Relaxed surfaces of LiSiON (P42/m)

Miller indices refer to the conventional cell with roughly a = 7.5 Å, c = 2.9 Å. A slab's termination, or an adsorbate's site, needn't be the most stable one. Unless it was free, the lattice is the bulk crystal's, which may come from another functional.

A (100) slab (8 Li, 8 N, 8 O and 8 Si atoms), relaxed in r2SCAN:
32
Lattice="2.924 0 0 0 7.4651 0 0 0 29.7308" pbc="T T F"
Li 1.462 3.266 7.982
O 0 2.233 8.364
O 1.462 4.664 9.324
N 1.462 0.052 9.39
Si 0 1.01 9.397
Li 0 3.642 9.855
Si 1.462 5.976 10.245
N 0 1.867 10.981
N 0 5.961 11.234
Si 1.462 1.824 11.941
N 1.462 0.308 12.826
Si 0 6.808 12.783
O 1.462 2.99 13.037
Li 0 4.103 13.112
O 0 5.755 13.987
Li 1.462 1.785 14.587
Li 1.462 5.68 15.144
O 0 1.71 15.744
Li 0 3.362 16.619
O 1.462 4.476 16.694
Si 0 0.658 16.948
N 1.462 7.157 16.905
Si 1.462 5.641 17.79
N 0 1.504 18.497
N 0 5.598 18.749
Si 1.462 1.489 19.486
Li 0 3.823 19.876
Si 0 6.455 20.334
N 1.462 7.413 20.341
O 1.462 2.801 20.407
O 0 5.232 21.366
Li 1.462 4.199 21.749

A (101) slab (16 Li, 16 N, 16 O and 16 Si atoms), relaxed in r2SCAN:
64
Lattice="7.4651 0 0 0 8.0174 0 0 0 24.7628" pbc="T T F"
Li 3.64 0.375 6.68
Li 1.369 3.309 6.935
O 5.272 7.893 7.19
N 1.883 7.588 7.277
O 2.708 2.1 7.51
O 1.166 4.868 7.841
N 0.004 1.688 7.86
Si 0.954 6.408 7.879
Si 1.623 1.061 8.064
Si 6.282 0.381 8.255
O 5.685 3.819 8.551
Li 3.985 2.881 8.719
N 7.195 7.024 8.962
Si 6.667 2.692 9.055
Li 5.912 5.379 9.433
N 5.689 1.316 9.621
Li 1.721 4.599 9.715
N 1.738 0.814 9.842
O 2.925 3.25 10.319
Si 0.711 7.495 10.349
Li 3.277 7.53 10.328
N 0.24 3.175 10.4
O 1.745 6.285 10.61
Si 1.734 2.276 10.761
Si 5.702 0.902 11.275
O 5.723 4.889 11.304
Li 4.074 3.887 11.634
O 4.507 7.909 11.648
N 7.204 0.008 11.679
Si 6.736 3.721 11.738
N 5.756 2.339 12.286
Li 5.622 6.472 12.302
N 1.709 1.927 12.477
Li 1.843 5.811 12.461
Si 0.729 0.544 13.025
Li 3.391 0.379 13.129
N 0.261 4.258 13.083
O 2.958 4.374 13.115
Si 1.763 3.363 13.488
O 1.742 7.394 13.459
Si 5.731 1.99 14.002
O 5.72 5.999 14.153
O 4.541 1.015 14.444
N 7.225 1.09 14.363
Li 4.188 4.753 14.435
Si 6.754 4.788 14.414
N 5.727 3.452 14.921
Li 5.744 7.684 15.047
N 1.776 2.95 15.142
Li 1.553 6.904 15.33
Si 0.798 1.573 15.708
N 0.27 5.259 15.801
Li 3.48 1.385 16.044
O 1.78 0.447 16.211
Si 1.183 3.885 16.508
Si 5.842 3.205 16.699
N 7.461 2.578 16.903
Si 6.511 5.875 16.884
O 6.3 7.415 16.922
O 4.757 2.166 17.253
N 5.582 4.696 17.486
O 2.193 4.39 17.573
Li 6.097 0.957 17.828
Li 3.825 3.891 18.083

A (111) slab (16 Li, 16 N, 16 O and 16 Si atoms), relaxed in r2SCAN:
64
Lattice="8.0174 0 0 1.0664 7.9461 0 0 0 22.9567" pbc="T T F"
O 1.336 5.303 6.236
Li 4.714 1.115 6.78
Li 6.115 4.088 7.164
N 7.458 7.603 7.21
N 0.445 1.673 7.259
Li 0.999 3.639 7.273
O 5.26 5.761 7.258
Si 8.738 6.291 7.279
Si 1.602 0.581 7.587
O 3.14 0.814 7.619
O 5.841 2.314 7.787
Si 6.979 1.172 7.94
Li 3.644 5.591 8.112
Si 6.388 6.501 8.089
N 2.054 7.032 8.217
N 7.695 5.334 8.33
Li 5.205 3.065 9.535
Li 3.394 0.697 9.61
N 7.192 0.692 9.659
O 1.216 3.617 9.72
N 5.904 7.01 9.698
O 4.255 4.782 9.794
Si 8.2 4.819 9.881
Si 1.577 7.504 9.851
Si 5.746 0.342 10.548
O 1.735 0.396 10.459
O 4.754 1.601 10.594
Li 0.684 2.075 10.643
Si 5.379 5.6 10.6
Li 2.674 4.313 10.693
N 1.041 6.128 10.749
N 6.757 4.5 10.817
N 7.145 7.661 12.14
N 4.844 6.033 12.208
Li 4.135 2.14 12.314
Li 3.211 7.848 12.263
O 8.081 2.614 12.362
Si 7.089 3.873 12.409
Si 8.523 6.561 12.357
O 3.083 3.819 12.497
Si 4.308 4.657 13.106
Si 5.702 7.342 13.076
O 3.603 0.597 13.237
O 1.63 7.379 13.162
Li 1.424 3.518 13.347
N 5.644 3.523 13.297
N 7.997 5.151 13.258
Li 7.63 1.15 13.422
N 6.207 6.826 14.626
N 3.83 5.128 14.74
Li 2.241 6.569 14.844
Si 7.514 5.66 14.868
Si 5.857 3.043 15.017
O 6.995 1.901 15.17
O 1.678 3.4 15.337
Si 3.216 3.634 15.37
Li 3.819 0.576 15.684
N 4.373 2.542 15.698
N 6.444 4.558 15.746
Si 5.164 5.87 15.678
O 8.642 6.4 15.699
Li 6.72 0.127 15.793
Li 8.121 3.1 16.176
O 4.549 6.858 16.721
